Relaxed structures from a DFT study of O on C's site at the C core of the basal 90° Shockley partial in SiC (P63mc)

They can include metastable forms and reference structures, such as a clean host or a free molecule. Learned potentials proposed many of the starting structures, and made any amorphous part.

The defect in the dipole's cell (C447OSi448, charge -1, net moment 1 μB), relaxed in r2SCAN:
896
Lattice="19.5527 -20.1928 -1.5565 17.7566 20.1928 1.5522 0 0 12.3107" pbc="T T T"
C 17.575 -17.965 -0.015
Si 19.369 -17.344 -0.01
C 19.453 -15.449 -0.011
Si 15.938 -14.794 -0.012
Si 21.244 -14.827 -0.011
C 15.968 -12.903 -0.012
C 21.282 -12.922 -0.012
Si 14.205 -12.271 -0.012
Si 19.512 -12.288 -0.012
Si 24.854 -12.319 -0.017
C 14.203 -10.398 -0.013
C 19.52 -10.396 -0.012
C 24.866 -10.404 -0.013
Si 12.428 -9.784 -0.013
Si 17.742 -9.763 -0.012
Si 23.084 -9.759 -0.013
Si 28.432 -9.768 -0.015
C 12.411 -7.911 -0.018
C 17.72 -7.871 -0.012
C 23.076 -7.847 -0.011
C 28.441 -7.836 -0.009
Si 8.882 -7.331 -0.022
Si 14.169 -7.272 -0.015
Si 19.489 -7.24 -0.012
Si 24.858 -7.202 -0.01
Si 30.233 -7.21 -0.017
C 8.883 -5.474 -0.036
C 14.126 -5.395 -0.016
C 19.437 -5.35 -0.012
C 24.829 -5.288 -0.005
C 30.259 -5.291 -0.022
Si 5.406 -4.8 -0.012
Si 10.631 -4.833 -0.022
Si 15.869 -4.74 -0.014
Si 21.201 -4.706 -0.013
Si 32.079 -4.691 -0.012
Si 26.618 -4.621 0.029
C 10.604 -2.967 -0.025
C 5.484 -2.928 -0.012
C 15.764 -2.851 -0.014
C 21.087 -2.811 -0.016
C 32.16 -2.785 -0.017
Si 8.877 -2.409 -0.043
Si 3.78 -2.232 0.002
Si 13.969 -2.239 -0.022
Si 19.266 -2.196 -0.012
Si 24.642 -2.117 0.009
Si 30.373 -2.109 -0.03
O 8.826 -0.66 -0.044
C 13.748 -0.358 -0.017
C 3.967 -0.34 0.008
C 19.06 -0.311 -0.01
C 36.002 -0.304 -0.008
C 26.563 -2.686 0.089
Si 5.824 0.243 0.054
Si 27.169 0.538 0.368
Si 9.298 0.163 1.441
Si 25.079 0.535 1.4
C 20.228 -17.98 1.532
C 22.118 -15.468 1.53
C 16.804 -15.431 1.526
Si 23.922 -14.858 1.526
Si 18.584 -14.808 1.526
C 13.324 -12.88 1.528
C 18.622 -12.911 1.526
C 23.953 -12.943 1.524
Si 16.855 -12.279 1.526
Si 22.179 -12.299 1.526
C 11.548 -10.406 1.527
C 16.858 -10.396 1.525
C 22.191 -10.396 1.526
C 27.539 -10.415 1.524
Si 9.772 -9.799 1.527
Si 15.083 -9.771 1.526
Si 20.408 -9.762 1.527
Si 25.76 -9.76 1.525
C 9.764 -7.934 1.518
C 15.061 -7.888 1.523
C 20.391 -7.862 1.527
C 25.761 -7.836 1.528
Si 11.527 -7.311 1.521
Si 16.822 -7.252 1.525
Si 22.167 -7.227 1.527
Si 27.548 -7.192 1.534
C 6.249 -5.452 1.529
C 11.504 -5.448 1.516
C 16.77 -5.368 1.525
C 22.119 -5.332 1.528
C 27.556 -5.271 1.545
Si 8.016 -4.866 1.503
Si 13.237 -4.773 1.521
Si 18.524 -4.724 1.525
Si 23.892 -4.678 1.531
Si 29.383 -4.658 1.531
C 8.043 -3.018 1.472
C 2.887 -2.865 1.545
C 13.158 -2.886 1.523
C 18.409 -2.831 1.525
C 23.776 -2.783 1.532
C 29.452 -2.761 1.532
Si 6.342 -2.297 1.542
Si 11.382 -2.29 1.521
Si 16.6 -2.213 1.526
Si 21.939 -2.175 1.527
Si 33.115 -2.174 1.526
C 11.121 -0.41 1.507
C 1.333 -0.317 1.549
C 16.378 -0.329 1.538
C 21.695 -0.292 1.525
C 33.355 -0.281 1.499
Si 14.536 0.281 1.546
Si 19.895 0.329 1.531
Si 35.158 0.336 1.523
Si 29.923 0.395 1.523
C 8.94 2.048 1.455
C 3.349 2.19 1.549
C 14.377 2.176 1.537
C 19.727 2.222 1.534
C 24.911 2.387 1.548
Si 10.741 2.729 1.51
Si 5.181 2.784 1.545
Si 16.148 2.818 1.535
Si 21.469 2.866 1.535
Si 31.856 2.895 1.543
C 10.679 4.64 1.529
C 5.246 4.691 1.539
C 16.067 4.71 1.537
C 21.397 4.751 1.542
C 31.919 4.781 1.542
Si 7.057 5.288 1.518
Si 12.463 5.302 1.534
Si 17.836 5.354 1.538
Si 23.147 5.406 1.55
Si 28.425 5.461 1.548
C 7.078 7.217 1.53
C 12.441 7.218 1.538
C 17.798 7.25 1.541
C 23.119 7.285 1.548
C 28.425 7.325 1.543
Si 10.652 7.844 1.537
Si 16.012 7.868 1.541
Si 21.342 7.89 1.544
Si 26.65 7.921 1.55
C 10.657 9.766 1.541
C 16.006 9.764 1.543
C 21.329 9.768 1.544
C 26.643 9.782 1.543
Si 14.228 10.399 1.543
Si 19.558 10.399 1.544
Si 24.868 10.393 1.544
C 14.25 12.307 1.546
C 19.571 12.288 1.545
C 24.867 12.261 1.542
Si 16.039 12.929 1.546
Si 21.347 12.905 1.546
C 16.093 14.823 1.549
C 21.387 14.783 1.547
Si 27.66 -2.094 1.605
C 6.433 -0.485 1.592
Si 3.148 0.294 1.56
C 30.081 2.289 1.557
Si 26.662 2.993 1.6
C 26.665 4.848 1.573
Si 17.891 15.451 1.55
C 18 17.347 1.555
Si 16.253 17.994 1.551
C 28.153 -0.24 1.736
C 8.68 -0.59 2.88
C 8.883 -5.483 3.046
Si 8.859 -2.38 3.013
Si 24.683 -2.121 3.041
C 24.413 -0.237 2.997
C 30.816 -0.249 3.013
Si 22.556 0.36 3.042
Si 7.929 2.695 3.012
C 7.955 4.627 3.041
C 17.571 -17.964 3.064
Si 19.365 -17.342 3.068
C 19.45 -15.447 3.066
Si 15.948 -14.78 3.066
Si 21.242 -14.825 3.066
C 15.975 -12.895 3.066
C 21.281 -12.921 3.065
Si 14.207 -12.273 3.067
Si 19.51 -12.288 3.065
Si 24.856 -12.318 3.061
C 14.205 -10.401 3.066
C 19.519 -10.395 3.066
C 24.867 -10.403 3.064
Si 12.43 -9.788 3.064
Si 17.74 -9.765 3.065
Si 23.085 -9.759 3.065
Si 28.432 -9.767 3.065
C 12.415 -7.92 3.057
C 17.718 -7.872 3.065
C 23.076 -7.847 3.066
C 28.441 -7.835 3.074
Si 8.883 -7.337 3.058
Si 14.17 -7.277 3.06
Si 19.488 -7.241 3.065
Si 24.858 -7.203 3.067
Si 30.233 -7.21 3.075
C 14.13 -5.402 3.058
C 19.434 -5.352 3.065
C 24.832 -5.292 3.067
C 30.261 -5.292 3.083
Si 5.41 -4.801 3.078
Si 10.632 -4.842 3.056
Si 15.87 -4.742 3.063
Si 21.198 -4.708 3.065
Si 32.086 -4.699 3.073
Si 26.621 -4.624 3.074
C 10.612 -2.978 3.063
C 5.493 -2.928 3.095
C 15.765 -2.85 3.065
C 21.08 -2.816 3.064
C 32.179 -2.804 3.077
C 26.572 -2.69 3.076
Si 3.785 -2.233 3.091
Si 13.968 -2.245 3.07
Si 19.261 -2.198 3.064
Si 30.411 -2.113 3.068
C 13.679 -0.367 3.111
C 3.956 -0.341 3.122
C 19.045 -0.314 3.06
C 35.993 -0.302 3.074
Si 5.788 0.232 3.111
Si 11.779 0.206 3.146
Si 0.5 0.32 3.092
Si 17.24 0.31 3.065
Si 32.56 0.361 3.05
C 6.065 2.133 3.076
C 11.65 2.111 3.081
C 17.071 2.204 3.069
C 22.356 2.247 3.076
C 32.707 2.256 3.075
C 27.525 2.378 3.146
Si 2.488 2.825 3.092
Si 13.444 2.772 3.078
Si 18.824 2.843 3.07
Si 24.071 2.931 3.098
Si 34.483 2.871 3.075
Si 29.275 3 3.091
C 13.373 4.675 3.075
C 18.742 4.731 3.076
C 24.031 4.803 3.099
C 29.299 4.853 3.082
Si 9.757 5.266 3.067
Si 15.154 5.33 3.076
Si 20.5 5.375 3.079
Si 25.782 5.448 3.106
Si 31.069 5.439 3.081
C 9.758 7.2 3.075
C 15.121 7.236 3.079
C 20.463 7.264 3.082
C 25.77 7.314 3.092
Si 7.978 7.852 3.072
Si 13.331 7.855 3.079
Si 18.683 7.879 3.08
Si 23.994 7.908 3.086
Si 29.309 7.923 3.082
C 13.331 9.764 3.081
C 18.672 9.766 3.082
C 23.983 9.774 3.082
Si 11.552 10.414 3.08
Si 16.898 10.399 3.082
Si 22.211 10.395 3.083
C 11.567 12.34 3.084
C 16.918 12.298 3.084
C 22.215 12.273 3.084
Si 13.365 12.949 3.083
Si 18.7 12.921 3.085
Si 23.988 12.877 3.082
C 13.409 14.849 3.085
C 18.752 14.81 3.088
Si 20.54 15.435 3.089
Si 15.221 15.467 3.087
C 15.324 17.365 3.088
Si 18.91 17.981 3.096
Si 27.874 0.565 3.441
Si 8.383 0.204 4.444
Si 29.967 0.541 4.47
C 20.226 -17.977 4.607
Si 22.037 -17.36 4.612
C 22.117 -15.463 4.605
C 16.801 -15.433 4.604
Si 23.921 -14.854 4.601
Si 18.582 -14.808 4.605
C 13.322 -12.888 4.606
C 18.621 -12.911 4.605
C 23.953 -12.941 4.6
Si 16.855 -12.279 4.606
Si 22.178 -12.297 4.603
C 11.55 -10.408 4.604
C 16.858 -10.395 4.605
C 22.19 -10.395 4.604
C 27.538 -10.416 4.602
Si 9.773 -9.807 4.603
Si 15.083 -9.771 4.604
Si 20.409 -9.761 4.604
Si 25.76 -9.759 4.604
C 9.767 -7.948 4.594
C 15.06 -7.888 4.602
C 20.392 -7.86 4.604
C 25.76 -7.833 4.607
Si 11.53 -7.325 4.596
Si 16.822 -7.253 4.603
Si 22.169 -7.224 4.605
Si 27.543 -7.183 4.612
C 6.257 -5.461 4.609
C 11.513 -5.469 4.591
C 16.771 -5.369 4.602
C 22.125 -5.326 4.604
C 27.533 -5.247 4.624
Si 8.024 -4.872 4.588
Si 13.249 -4.795 4.603
Si 18.525 -4.725 4.603
Si 23.903 -4.671 4.603
Si 29.337 -4.608 4.608
C 8.066 -3.024 4.562
C 2.885 -2.863 4.628
C 13.189 -2.917 4.609
C 18.412 -2.833 4.603
C 23.81 -2.767 4.594
C 29.335 -2.632 4.603
Si 11.417 -2.372 4.631
Si 6.389 -2.287 4.623
Si 16.61 -2.215 4.603
Si 21.95 -2.173 4.596
Si 33.125 -2.175 4.608
C 1.347 -0.315 4.644
C 16.408 -0.33 4.603
C 21.697 -0.293 4.571
C 33.355 -0.282 4.605
Si 14.591 0.285 4.61
Si 19.895 0.328 4.588
Si 35.155 0.337 4.616
Si 25.119 0.387 4.596
C 8.796 2.083 4.553
C 3.363 2.19 4.639
C 14.399 2.179 4.607
C 19.723 2.221 4.607
C 24.958 2.285 4.63
C 30.139 2.392 4.62
Si 10.681 2.677 4.605
Si 5.203 2.773 4.633
Si 16.161 2.823 4.608
Si 21.463 2.866 4.611
Si 31.889 2.938 4.616
C 10.656 4.616 4.611
C 5.255 4.683 4.622
C 16.073 4.714 4.613
C 21.395 4.752 4.618
C 26.662 4.835 4.648
C 31.939 4.81 4.618
Si 7.064 5.283 4.6
Si 12.451 5.291 4.612
Si 17.84 5.356 4.615
Si 23.141 5.419 4.625
Si 28.425 5.45 4.631
C 7.08 7.215 4.61
C 12.436 7.213 4.616
C 17.8 7.252 4.618
C 23.115 7.293 4.624
C 28.425 7.318 4.624
Si 10.652 7.848 4.614
Si 16.013 7.869 4.617
Si 21.34 7.893 4.621
Si 26.651 7.918 4.627
C 10.657 9.768 4.618
C 16.007 9.765 4.619
C 21.327 9.769 4.621
C 26.643 9.777 4.619
Si 14.229 10.402 4.619
Si 19.557 10.4 4.621
Si 24.868 10.389 4.621
C 14.25 12.31 4.622
C 19.571 12.289 4.623
C 24.866 12.257 4.619
Si 16.04 12.931 4.623
Si 21.347 12.905 4.624
C 16.093 14.825 4.626
C 21.388 14.785 4.628
Si 17.891 15.453 4.628
C 18 17.35 4.634
Si 16.251 17.995 4.629
Si 27.379 -2.066 4.671
C 6.591 -0.393 4.698
Si 3.174 0.298 4.667
Si 26.668 2.974 4.674
C 11.023 -0.546 4.842
C 26.893 -0.233 4.797
C 9.493 -0.56 5.654
Si 8.982 -2.39 6.028
C 17.572 -17.963 6.139
Si 19.365 -17.34 6.143
C 19.451 -15.446 6.143
Si 15.938 -14.794 6.143
Si 21.241 -14.822 6.143
C 15.969 -12.904 6.143
C 21.281 -12.919 6.142
Si 14.206 -12.273 6.144
Si 19.511 -12.287 6.143
Si 24.854 -12.317 6.139
C 14.205 -10.4 6.143
C 19.519 -10.395 6.143
C 24.866 -10.403 6.142
Si 12.429 -9.789 6.144
Si 17.741 -9.763 6.143
Si 23.084 -9.759 6.143
Si 28.432 -9.767 6.141
C 12.414 -7.92 6.142
C 17.719 -7.871 6.142
C 23.076 -7.847 6.144
C 28.441 -7.836 6.146
Si 8.884 -7.356 6.133
Si 14.171 -7.28 6.144
Si 19.489 -7.24 6.143
Si 24.858 -7.202 6.146
Si 30.233 -7.21 6.138
C 8.894 -5.514 6.116
C 14.133 -5.405 6.145
C 19.437 -5.351 6.142
C 24.829 -5.288 6.15
C 30.258 -5.291 6.134
Si 10.648 -4.892 6.144
Si 5.41 -4.805 6.144
Si 15.876 -4.746 6.144
Si 21.201 -4.707 6.142
Si 32.079 -4.691 6.143
C 15.783 -2.857 6.146
C 21.089 -2.812 6.138
C 32.159 -2.785 6.137
Si 13.998 -2.251 6.149
Si 19.268 -2.197 6.14
Si 30.372 -2.109 6.125
C 19.067 -0.312 6.137
C 24.234 -0.262 6.099
C 36.003 -0.303 6.149
C 30.636 -0.216 6.077
Si 17.254 0.311 6.143
Si 22.49 0.351 6.122
Si 32.491 0.371 6.122
C 11.699 2.119 6.134
C 17.075 2.205 6.148
C 22.346 2.246 6.146
Si 7.96 2.718 6.128
Si 13.471 2.792 6.141
Si 18.828 2.842 6.149
C 7.96 4.641 6.144
C 13.386 4.689 6.149
Si 9.762 5.278 6.148
Si 26.618 -4.621 6.185
C 10.663 -3.066 6.155
C 5.493 -2.92 6.15
C 26.563 -2.685 6.244
Si 3.791 -2.235 6.171
Si 24.641 -2.117 6.163
C 13.809 -0.364 6.157
C 4.047 -0.344 6.229
Si 12.01 0.222 6.202
Si 0.493 0.323 6.167
C 6.099 2.14 6.197
C 32.694 2.257 6.153
C 27.513 2.355 6.225
Si 24.065 2.935 6.151
Si 29.267 2.948 6.174
Si 34.478 2.869 6.156
C 18.744 4.73 6.154
C 24.028 4.804 6.157
C 29.292 4.821 6.168
Si 15.162 5.338 6.151
Si 20.502 5.374 6.157
Si 25.782 5.445 6.18
Si 31.062 5.427 6.159
C 9.76 7.207 6.152
C 15.125 7.241 6.155
C 20.464 7.263 6.16
C 25.77 7.312 6.168
Si 7.978 7.853 6.152
Si 13.334 7.857 6.153
Si 18.684 7.88 6.158
Si 23.994 7.906 6.164
Si 29.31 7.923 6.16
C 13.333 9.764 6.157
C 18.672 9.767 6.16
C 23.983 9.771 6.16
Si 11.554 10.41 6.158
Si 16.898 10.4 6.159
Si 22.211 10.393 6.16
C 11.573 12.329 6.162
C 16.917 12.298 6.162
C 22.216 12.271 6.161
Si 13.368 12.946 6.163
Si 18.699 12.921 6.163
Si 23.99 12.87 6.16
C 13.415 14.846 6.167
C 18.751 14.81 6.166
Si 20.539 15.436 6.168
Si 15.223 15.465 6.166
C 15.33 17.363 6.169
Si 18.91 17.982 6.178
Si 5.931 0.241 6.282
Si 27.168 0.538 6.524
Si 9.466 0.192 7.426
Si 8.028 -4.882 7.633
C 8.07 -3.042 7.559
Si 25.078 0.535 7.555
C 8.987 2.083 7.606
C 20.221 -17.977 7.683
Si 22.032 -17.359 7.687
C 22.115 -15.462 7.683
C 16.804 -15.431 7.682
Si 23.918 -14.852 7.679
Si 18.583 -14.807 7.682
C 13.325 -12.881 7.683
C 18.621 -12.911 7.682
C 23.951 -12.94 7.679
Si 16.856 -12.279 7.681
Si 22.177 -12.297 7.681
C 11.549 -10.408 7.685
C 16.859 -10.396 7.681
C 22.19 -10.395 7.682
C 27.539 -10.415 7.68
Si 9.772 -9.804 7.686
Si 15.083 -9.772 7.683
Si 20.408 -9.762 7.682
Si 25.761 -9.76 7.681
C 9.765 -7.941 7.68
C 15.062 -7.89 7.683
C 20.391 -7.862 7.682
C 25.761 -7.836 7.684
Si 11.531 -7.324 7.687
Si 16.823 -7.254 7.682
Si 22.167 -7.227 7.683
Si 27.548 -7.192 7.689
C 6.254 -5.458 7.681
C 11.515 -5.469 7.69
C 16.774 -5.37 7.683
C 22.119 -5.332 7.683
C 27.556 -5.271 7.701
Si 13.246 -4.783 7.683
Si 18.528 -4.725 7.682
Si 23.892 -4.678 7.686
Si 29.383 -4.658 7.687
C 2.885 -2.87 7.7
C 13.183 -2.897 7.688
C 18.42 -2.833 7.681
C 23.776 -2.783 7.687
C 29.452 -2.76 7.687
Si 6.381 -2.354 7.696
Si 11.415 -2.308 7.678
Si 16.618 -2.215 7.686
Si 21.939 -2.175 7.682
Si 33.112 -2.174 7.681
C 11.228 -0.422 7.731
C 1.337 -0.316 7.705
C 16.426 -0.329 7.687
C 21.696 -0.293 7.679
C 33.35 -0.281 7.653
Si 3.152 0.302 7.723
Si 14.617 0.289 7.701
Si 19.896 0.328 7.685
Si 35.151 0.337 7.675
Si 29.923 0.394 7.678
C 3.35 2.196 7.708
C 14.4 2.184 7.686
C 19.727 2.221 7.689
C 30.08 2.289 7.712
C 24.91 2.387 7.704
Si 5.185 2.792 7.708
Si 10.77 2.756 7.672
Si 16.162 2.825 7.688
Si 21.469 2.866 7.69
Si 31.856 2.895 7.698
C 5.248 4.695 7.698
C 10.694 4.661 7.684
C 16.074 4.717 7.691
C 21.397 4.751 7.697
C 26.665 4.848 7.728
C 31.919 4.781 7.698
Si 7.062 5.288 7.683
Si 12.474 5.315 7.69
Si 17.841 5.358 7.693
Si 23.147 5.406 7.705
Si 28.425 5.46 7.703
C 7.079 7.218 7.692
C 12.446 7.227 7.693
C 17.801 7.253 7.696
C 23.119 7.284 7.703
C 28.426 7.325 7.699
Si 10.655 7.848 7.693
Si 16.014 7.871 7.695
Si 21.342 7.89 7.699
Si 26.651 7.918 7.706
C 10.657 9.769 7.697
C 16.007 9.766 7.698
C 21.329 9.766 7.699
C 26.644 9.778 7.699
Si 14.229 10.401 7.698
Si 19.558 10.398 7.699
Si 24.867 10.385 7.699
C 14.25 12.307 7.701
C 19.571 12.288 7.701
C 24.865 12.25 7.697
Si 16.039 12.929 7.702
Si 21.348 12.903 7.7
C 16.093 14.823 7.705
C 21.389 14.783 7.703
Si 17.89 15.451 7.706
C 17.999 17.346 7.712
Si 16.252 17.995 7.707
Si 27.66 -2.094 7.761
Si 26.661 2.993 7.755
C 6.779 -0.524 7.92
C 28.152 -0.24 7.891
C 8.331 -0.548 8.67
Si 8.829 -2.361 9.083
C 17.569 -17.964 9.219
Si 19.363 -17.342 9.222
C 19.449 -15.447 9.222
Si 15.948 -14.78 9.222
Si 21.24 -14.824 9.222
C 15.975 -12.895 9.222
C 21.28 -12.92 9.22
Si 14.207 -12.273 9.224
Si 19.51 -12.288 9.221
Si 24.856 -12.32 9.216
C 14.205 -10.401 9.223
C 19.519 -10.395 9.221
C 24.867 -10.405 9.22
Si 12.431 -9.788 9.224
Si 17.741 -9.765 9.221
Si 23.085 -9.76 9.221
Si 28.432 -9.767 9.221
C 12.416 -7.92 9.224
C 17.72 -7.873 9.221
C 23.076 -7.848 9.221
C 28.441 -7.835 9.229
Si 8.881 -7.33 9.214
Si 14.172 -7.275 9.221
Si 19.488 -7.241 9.221
Si 24.858 -7.203 9.222
Si 30.233 -7.21 9.231
C 8.877 -5.471 9.198
C 14.133 -5.4 9.221
C 19.436 -5.352 9.222
C 24.832 -5.292 9.222
C 30.26 -5.292 9.238
Si 5.409 -4.812 9.228
Si 10.622 -4.825 9.205
Si 15.875 -4.742 9.222
Si 21.2 -4.709 9.222
Si 32.086 -4.699 9.229
Si 26.621 -4.623 9.229
C 10.578 -2.951 9.191
C 5.495 -2.939 9.237
C 15.779 -2.853 9.224
C 21.083 -2.816 9.221
C 32.178 -2.804 9.233
C 26.571 -2.69 9.232
Si 3.784 -2.244 9.237
Si 13.989 -2.236 9.229
Si 19.266 -2.199 9.223
Si 24.683 -2.121 9.196
Si 30.41 -2.113 9.224
C 13.79 -0.353 9.237
C 19.054 -0.315 9.219
C 35.983 -0.302 9.223
C 24.411 -0.237 9.152
C 30.815 -0.25 9.169
Si 0.483 0.322 9.238
Si 17.256 0.312 9.227
Si 22.554 0.36 9.199
Si 32.558 0.361 9.206
C 6.073 2.128 9.229
C 11.697 2.134 9.22
C 17.075 2.206 9.227
C 22.355 2.247 9.232
C 32.706 2.256 9.23
Si 7.959 2.66 9.167
Si 13.47 2.791 9.229
Si 18.827 2.844 9.227
Si 34.482 2.871 9.23
Si 29.275 3 9.247
C 7.965 4.606 9.206
C 13.389 4.689 9.229
C 18.744 4.732 9.232
C 29.299 4.852 9.238
Si 9.763 5.266 9.222
Si 15.163 5.339 9.232
Si 20.502 5.376 9.235
Si 31.069 5.438 9.237
C 9.758 7.2 9.23
C 15.126 7.242 9.234
C 20.465 7.264 9.238
C 25.77 7.313 9.248
Si 7.979 7.853 9.23
Si 13.334 7.858 9.235
Si 18.684 7.88 9.236
Si 23.994 7.907 9.243
Si 29.31 7.922 9.239
C 13.332 9.766 9.238
C 18.672 9.767 9.237
C 23.983 9.772 9.239
Si 11.552 10.414 9.237
Si 16.898 10.4 9.237
Si 22.211 10.393 9.238
C 11.567 12.34 9.24
C 16.918 12.298 9.24
C 22.216 12.271 9.239
Si 13.365 12.949 9.239
Si 18.7 12.92 9.241
Si 23.989 12.871 9.235
C 13.409 14.849 9.24
C 18.752 14.808 9.244
Si 20.539 15.431 9.244
Si 15.219 15.466 9.242
C 15.321 17.364 9.242
C 3.979 -0.348 9.257
Si 5.796 0.237 9.302
Si 11.941 0.23 9.273
C 27.525 2.378 9.302
Si 24.07 2.931 9.254
C 24.031 4.802 9.255
Si 25.782 5.447 9.262
Si 18.908 17.98 9.25
Si 27.874 0.565 9.597
Si 8.499 0.117 10.548
Si 29.967 0.541 10.626
C 11.5 -5.439 10.747
Si 8.025 -4.84 10.735
C 8.068 -2.954 10.706
Si 11.368 -2.269 10.733
C 11.082 -0.45 10.731
C 21.696 -0.293 10.73
Si 19.894 0.328 10.75
C 8.833 2.005 10.727
Si 10.707 2.666 10.748
C 20.225 -17.979 10.76
Si 22.036 -17.364 10.763
C 22.116 -15.466 10.759
C 16.802 -15.434 10.761
Si 23.919 -14.855 10.755
Si 18.583 -14.81 10.762
C 13.321 -12.887 10.762
C 18.621 -12.912 10.761
C 23.952 -12.942 10.755
Si 16.856 -12.279 10.761
Si 22.178 -12.298 10.758
C 11.548 -10.406 10.761
C 16.859 -10.396 10.761
C 22.191 -10.396 10.759
C 27.538 -10.418 10.756
Si 9.772 -9.798 10.761
Si 15.083 -9.77 10.761
Si 20.409 -9.761 10.76
Si 25.761 -9.76 10.759
C 9.763 -7.933 10.753
C 15.062 -7.887 10.76
C 20.393 -7.86 10.76
C 25.76 -7.834 10.762
Si 11.525 -7.305 10.754
Si 16.823 -7.252 10.76
Si 22.17 -7.225 10.76
Si 27.543 -7.183 10.768
C 6.263 -5.448 10.761
C 16.773 -5.369 10.76
C 22.126 -5.326 10.76
C 27.533 -5.247 10.779
Si 13.238 -4.771 10.753
Si 18.526 -4.725 10.761
Si 23.903 -4.671 10.759
Si 29.337 -4.608 10.763
C 2.881 -2.868 10.772
C 13.152 -2.895 10.751
C 18.415 -2.833 10.761
C 23.81 -2.767 10.751
C 29.335 -2.632 10.759
Si 6.362 -2.277 10.775
Si 16.613 -2.213 10.763
Si 21.951 -2.173 10.753
Si 33.124 -2.175 10.763
Si 27.379 -2.066 10.827
C 6.62 -0.397 10.824
C 1.325 -0.316 10.774
C 16.42 -0.328 10.768
C 33.354 -0.282 10.761
Si 3.137 0.3 10.789
Si 14.607 0.288 10.771
Si 35.153 0.337 10.77
Si 25.118 0.387 10.752
C 3.353 2.193 10.778
C 14.405 2.184 10.767
C 19.722 2.221 10.765
C 24.958 2.285 10.785
C 30.139 2.391 10.776
Si 5.193 2.783 10.778
Si 16.163 2.825 10.767
Si 21.463 2.866 10.768
Si 31.89 2.938 10.772
Si 26.668 2.974 10.829
C 10.659 4.609 10.76
C 5.251 4.688 10.77
C 16.076 4.716 10.77
C 21.395 4.752 10.774
C 26.662 4.835 10.804
C 31.939 4.81 10.774
Si 7.066 5.272 10.754
Si 12.454 5.29 10.766
Si 17.842 5.357 10.772
Si 23.141 5.419 10.782
Si 28.425 5.45 10.787
C 7.081 7.208 10.765
C 12.436 7.212 10.77
C 17.801 7.253 10.774
C 23.115 7.293 10.781
C 28.425 7.318 10.78
Si 10.651 7.845 10.77
Si 16.015 7.87 10.774
Si 21.34 7.893 10.778
Si 26.651 7.919 10.785
C 10.657 9.767 10.774
C 16.007 9.766 10.776
C 21.328 9.77 10.778
C 26.643 9.778 10.778
Si 14.229 10.402 10.776
Si 19.557 10.399 10.777
Si 24.868 10.39 10.777
C 14.249 12.31 10.778
C 19.571 12.288 10.779
C 24.867 12.259 10.774
Si 16.039 12.93 10.779
Si 21.347 12.902 10.778
C 16.092 14.824 10.78
C 21.388 14.78 10.781
Si 17.889 15.451 10.782
C 17.995 17.348 10.785
Si 16.246 17.995 10.782
C 26.893 -0.233 10.952
C 30.638 -0.216 12.233
C 24.234 -0.262 12.256
Si 11.899 0.223 12.256
Si 0.493 0.32 12.317
Si 17.242 0.311 12.31
Si 22.491 0.351 12.28
Si 32.493 0.371 12.279
C 6.069 2.14 12.324
C 11.686 2.126 12.286
C 17.071 2.205 12.309
C 22.347 2.247 12.303
C 32.695 2.257 12.309
Si 7.935 2.676 12.274
Si 13.46 2.785 12.297
Si 18.825 2.841 12.308
Si 24.065 2.935 12.307
Si 29.267 2.948 12.33
Si 34.479 2.868 12.312
C 7.959 4.614 12.292
C 13.382 4.684 12.305
C 18.743 4.73 12.311
C 24.028 4.804 12.313
C 29.292 4.822 12.324
Si 9.758 5.262 12.298
Si 15.158 5.335 12.307
Si 20.501 5.374 12.314
Si 25.782 5.445 12.336
Si 31.062 5.428 12.315
C 9.758 7.198 12.307
C 15.124 7.239 12.311
C 20.464 7.263 12.316
C 25.769 7.312 12.324
Si 7.978 7.85 12.305
Si 13.332 7.853 12.309
Si 18.683 7.879 12.314
Si 23.994 7.908 12.32
Si 29.309 7.925 12.316
C 13.333 9.761 12.313
C 18.672 9.766 12.316
C 23.984 9.774 12.317
Si 11.554 10.408 12.314
Si 16.898 10.399 12.316
Si 22.212 10.396 12.316
C 11.573 12.328 12.318
C 16.917 12.297 12.318
C 22.219 12.276 12.317
Si 13.368 12.946 12.319
Si 18.699 12.92 12.318
Si 23.995 12.878 12.314
C 13.415 14.846 12.322
C 18.75 14.809 12.32
Si 20.537 15.432 12.321
Si 15.223 15.465 12.321
C 15.33 17.363 12.324
Si 18.905 17.981 12.325
C 27.514 2.355 12.381
